Crystal record: Tl4Se5Te (I4/m)

Tl4Se5Te was built from Tl4O5Te (I4; itself a constructed crystal) by replacing O by Se.

The geometry is from r2SCAN (VASP, 520 eV cutoff) under symmetry constraints. Values from PBEsol (VASP) and the machine-learned potential SevenNet-l3i5 follow a separate relaxation.

Computing times, on virtual CPUs of a shared AMD EPYC server
Method | k-points | One run
r2SCAN (VASP) | 7×7×7 | not given
r2SCAN (GPAW) | 7×7×7 | 14 min on 8 CPUs
PBEsol (VASP) | 7×7×7 | not given
revTPSS (VASP) | 7×7×7 | not given
MS1 (VASP) | 7×7×7 | not given
HSE06 (VASP) | 4×4×4 | not given
SevenNet-l3i5 | n/a | under 1 s on 1 CPU
One run is the wall time to compute the 10-atom cell from scratch, at fixed geometry with those k-points, plus any analysis of its bands, orbitals and charges, which differs between methods.

An atom moved by 1.4 Å as the cell relaxed, so its bonds may not be those that it was built with. The cell's proportions changed by 48% as it relaxed. The density of states is a broadened average over interpolated bands, and can be 20% or more from the value at the Fermi level itself.

The crystal is tetragonal (I4/m). Its primitive cell in extended XYZ format, in Å:
10
Lattice="-4.8403 4.8403 2.9902 4.8403 -4.8403 2.9902 4.8403 4.8403 -2.9902" pbc="T T T"
Se 0 0 0.157
Se 2.691 0.94 3.147
Se 5.781 2.149 0.157
Se 2.149 3.9 0.157
Se -0.94 2.691 3.147
Te 0 0 3.147
Tl 2.93 0.907 0.157
Tl 0.907 6.75 0.157
Tl 1.91 3.934 3.147
Tl 3.934 -1.91 3.147

At 0 K, SevenNet-l3i5 finds it unstable, with imaginary vibration at the zone centre (down to 80i cm⁻¹).

Property | r2SCAN | PBEsol | SevenNet-l3i5
Formation energy (eV/atom) | −0.266 | −0.218 | −0.244
Volume per atom (Å³) | 28.02 | 26.66 | 29.38
Bulk modulus (GPa) | n/a | n/a | 27
Density of states at E_F (states/eV per atom) | 0.51 | 0.52 | n/a

It has no band gap in r2SCAN, and the states at the Fermi level are mainly Se p and Tl s.